Relaxed structures from a DFT study of gaseous InF2Br; name: bromodifluoroindium

They can include metastable forms and fragments. An ion may have rearranged or come apart. Learned potentials proposed many of the starting structures.

The neutral form of InF2Br (1 Br, 2 F and 1 In atoms, singlet), relaxed in ωB97X-D3(BJ):
4
pbc="F F F"
In 0.037 0.04 -0.046
F -0.245 -0.021 -1.951
F 1.406 1.285 0.49
Br -1.198 -1.304 1.507

The cation of InF2Br (1 Br, 2 F and 1 In atoms, charge +1, doublet), relaxed in ωB97X-D3(BJ):
4
pbc="F F F"
In 0.264 0.288 -0.317
F -0.492 -0.257 -1.942
F 1.369 1.213 0.88
Br -1.141 -1.245 1.38

The anion of InF2Br (1 Br, 2 F and 1 In atoms, charge -1, doublet), relaxed in ωB97X-D3(BJ):
4
pbc="F F F"
In 0.492 -0.36 -0.174
F -0.548 0.035 -1.859
F 1.254 1.42 0.397
Br -1.198 -1.095 1.636
